Relaxed structures from a DFT study of the fcc Cu(111) / Zr-terminated CuAl2-type Zr2Si(110) junction

They can include metastable forms and reference structures, such as a clean host or a free molecule. Learned potentials proposed many of the starting structures, and made any amorphous part.

One of the parted halves (Cu65), relaxed in r2SCAN with the first 26 atoms held:
65
Lattice="9.1714 0 0 -4.6602 7.9847 0 0 0 35" pbc="T T F"
Cu 5.351 0.196 6.5
Cu 2.876 0.81 6.5
Cu 0.401 1.424 6.5
Cu 7.097 2.038 6.5
Cu 4.622 2.653 6.5
Cu 2.147 3.267 6.5
Cu -0.328 3.881 6.5
Cu 6.369 4.495 6.5
Cu 3.894 5.109 6.5
Cu 1.419 5.724 6.5
Cu -1.056 6.338 6.5
Cu -3.531 6.952 6.5
Cu 3.166 7.566 6.5
Cu 1.456 0.402 8.552
Cu 8.153 1.016 8.552
Cu 5.678 1.631 8.552
Cu 3.203 2.245 8.552
Cu 0.728 2.859 8.552
Cu -1.747 3.473 8.552
Cu 4.949 4.087 8.552
Cu 2.475 4.702 8.552
Cu 0 5.316 8.552
Cu -2.475 5.93 8.552
Cu 4.221 6.544 8.552
Cu 1.746 7.159 8.552
Cu -0.729 7.773 8.552
Cu 6.729 0.606 10.59
Cu 4.255 1.221 10.591
Cu 1.78 1.835 10.593
Cu -0.696 2.449 10.59
Cu 6.001 3.062 10.591
Cu 3.528 3.677 10.592
Cu 1.053 4.291 10.591
Cu -1.423 4.904 10.592
Cu 5.273 5.52 10.592
Cu 2.798 6.134 10.591
Cu 0.323 6.749 10.591
Cu -2.151 7.362 10.591
Cu -4.626 7.976 10.591
Cu 5.305 0.195 12.631
Cu 2.831 0.812 12.633
Cu 0.356 1.423 12.632
Cu 7.053 2.039 12.631
Cu 4.578 2.653 12.633
Cu 2.104 3.269 12.633
Cu -0.371 3.881 12.632
Cu 6.324 4.495 12.633
Cu 3.849 5.11 12.633
Cu 1.375 5.723 12.633
Cu -1.099 6.337 12.632
Cu -3.574 6.952 12.632
Cu 3.122 7.567 12.631
Cu 1.412 0.402 14.655
Cu 8.107 1.016 14.654
Cu 5.633 1.629 14.653
Cu 3.156 2.245 14.657
Cu 0.684 2.858 14.657
Cu -1.793 3.473 14.654
Cu 4.903 4.086 14.655
Cu 2.428 4.701 14.657
Cu -0.046 5.315 14.655
Cu -2.524 5.927 14.656
Cu 4.176 6.544 14.654
Cu 1.701 7.158 14.653
Cu -0.775 7.77 14.654

One of the parted halves (Si18Zr30), relaxed in r2SCAN with the first 21 atoms held:
48
Lattice="9.1714 0 0 -4.6602 7.9847 0 0 0 35" pbc="T T F"
Zr -0.699 2.456 21.879
Zr 3.861 5.118 21.879
Zr -0.749 7.78 21.879
Zr 5.454 2.389 23.356
Zr 2.318 2.524 23.356
Zr 0.844 5.05 23.356
Zr -2.292 5.186 23.356
Zr -3.767 7.712 23.356
Zr 2.269 7.847 23.356
Zr -0.699 2.456 24.833
Zr 3.861 5.118 24.833
Zr -0.749 7.78 24.833
Si 1.606 1.126 25.712
Si 3.886 2.456 25.712
Si 6.167 3.787 25.712
Si -0.724 5.118 25.712
Si 1.556 6.449 25.712
Si 3.837 7.78 25.712
Zr 6.191 1.126 26.591
Zr 1.581 3.787 26.591
Zr -3.03 6.449 26.591
Zr -0.7 2.456 15.579
Zr 3.861 5.118 15.579
Zr -0.749 7.779 15.579
Si 1.606 1.126 16.321
Si 3.886 2.456 16.321
Si 6.166 3.787 16.321
Si -0.724 5.118 16.321
Si 1.556 6.448 16.321
Si 3.836 7.779 16.322
Zr 6.191 1.125 17.15
Zr 1.581 3.787 17.151
Zr -3.03 6.449 17.151
Zr 3.176 1.054 18.644
Zr 0.036 1.196 18.643
Zr -1.435 3.716 18.643
Zr 4.596 3.858 18.644
Zr 3.126 6.377 18.644
Zr -0.014 6.52 18.643
Zr 6.191 1.126 20.151
Zr 1.581 3.787 20.151
Zr -3.03 6.449 20.151
Si 1.606 1.125 21.001
Si 3.886 2.456 21.002
Si 6.167 3.787 21.001
Si -0.724 5.118 21.001
Si 1.556 6.449 21.001
Si 3.837 7.779 21.001

One of the parted halves (Si18Zr30, net moment 0.4 μB), relaxed in r2SCAN with the first 21 atoms held:
48
Lattice="9.1714 0 0 -4.6602 7.9847 0 0 0 35" pbc="T T F"
Zr -0.699 2.456 21.879
Zr 3.861 5.118 21.879
Zr -0.749 7.78 21.879
Zr 5.454 2.389 23.356
Zr 2.318 2.524 23.356
Zr 0.844 5.05 23.356
Zr -2.292 5.186 23.356
Zr -3.767 7.712 23.356
Zr 2.269 7.847 23.356
Zr -0.699 2.456 24.833
Zr 3.861 5.118 24.833
Zr -0.749 7.78 24.833
Si 1.606 1.126 25.712
Si 3.886 2.456 25.712
Si 6.167 3.787 25.712
Si -0.724 5.118 25.712
Si 1.556 6.449 25.712
Si 3.837 7.78 25.712
Zr 6.191 1.126 26.591
Zr 1.581 3.787 26.591
Zr -3.03 6.449 26.591
Zr -0.7 2.458 15.554
Zr 3.861 5.118 15.554
Zr -0.749 7.78 15.555
Si 1.605 1.125 16.307
Si 3.887 2.457 16.308
Si 6.164 3.786 16.307
Si -0.723 5.119 16.307
Si 1.555 6.448 16.307
Si 3.838 7.78 16.307
Zr 6.192 1.125 17.148
Zr 1.582 3.786 17.147
Zr -3.029 6.448 17.147
Zr 3.174 1.058 18.636
Zr 0.038 1.194 18.637
Zr -1.437 3.72 18.636
Zr 4.598 3.855 18.637
Zr 3.125 6.381 18.636
Zr -0.012 6.516 18.637
Zr 6.192 1.126 20.143
Zr 1.581 3.787 20.141
Zr -3.03 6.449 20.142
Si 1.606 1.126 20.998
Si 3.887 2.456 20.998
Si 6.167 3.787 20.998
Si -0.725 5.118 20.998
Si 1.557 6.449 20.998
Si 3.836 7.78 20.998
